Relaxed structures from a DFT study of the gas-phase reaction Ru(EtCp)2 + C6H5OH → Ru(OC6H5)(EtCp) + EtCpH; second reactant: a molecular model of a phenolic hydroxyl, surface modeled: an oxidised carbon mask, or a resist, EtCpH: 1-ethylcyclopentadiene

They can include metastable forms and fragments. Learned potentials proposed many of the starting structures.

A free molecule (13 C, 14 H, 1 O and 1 Ru atoms, singlet), relaxed in ωB97X-D3(BJ):
29
pbc="F F F"
Ru -1.315 0.733 -0.028
C 1.23 -1.795 -0.884
H 1.488 -1.529 -1.922
H 1.459 -0.93 -0.245
H 1.885 -2.627 -0.584
C -0.24 -2.191 -0.757
H -0.448 -2.535 0.269
H -0.462 -3.044 -1.423
C -1.198 -1.076 -1.077
C -0.998 -0.005 -2.015
H -0.099 0.171 -2.603
C -2.146 0.834 -1.976
H -2.284 1.754 -2.544
C -3.102 0.26 -1.056
H -4.084 0.666 -0.818
C -2.52 -0.923 -0.515
H -2.969 -1.581 0.229
O -1.358 1.083 1.976
C -0.048 1.147 1.83
C 0.875 0.331 2.554
H 0.49 -0.292 3.365
C 2.21 0.353 2.221
H 2.914 -0.266 2.787
C 2.698 1.142 1.146
H 3.763 1.124 0.898
C 1.827 1.933 0.43
H 2.191 2.569 -0.382
C 0.45 1.955 0.765
H -0.212 2.74 0.36

The reactants' complex (20 C, 24 H, 1 O and 1 Ru atoms, singlet), relaxed in ωB97X-D3(BJ):
46
pbc="F F F"
Ru 1.073 -0.294 -1.1
C 0.44 -3.852 -0.112
H 0.353 -4.942 -0.242
H 0.045 -3.602 0.884
H -0.207 -3.362 -0.855
C 1.889 -3.398 -0.277
H 2.256 -3.669 -1.281
H 2.531 -3.939 0.44
C 2.103 -1.921 -0.078
C 3.047 -1.107 -0.785
H 3.69 -1.449 -1.597
C 2.999 0.22 -0.252
H 3.599 1.068 -0.581
C 2.024 0.234 0.792
H 1.767 1.087 1.419
C 1.473 -1.083 0.901
H 0.742 -1.405 1.642
C 0.36 3.385 -0.78
H 0.6 4.46 -0.774
H 1.018 2.879 -0.057
H -0.676 3.273 -0.425
C 0.545 2.793 -2.176
H 1.584 2.94 -2.511
H -0.09 3.341 -2.896
C 0.215 1.328 -2.277
C 0.86 0.38 -3.139
H 1.706 0.596 -3.791
C 0.208 -0.886 -2.997
H 0.467 -1.805 -3.523
C -0.847 -0.729 -2.047
H -1.554 -1.496 -1.733
C -0.842 0.634 -1.604
H -1.549 1.073 -0.901
O -1.797 -1.158 0.989
H -0.992 -0.913 0.496
C -2.157 -0.143 1.826
C -3.3 -0.325 2.614
H -3.853 -1.263 2.531
C -3.709 0.685 3.482
H -4.603 0.535 4.095
C -2.991 1.882 3.577
H -3.318 2.67 4.26
C -1.854 2.055 2.789
H -1.281 2.986 2.849
C -1.431 1.051 1.915
H -0.544 1.188 1.292
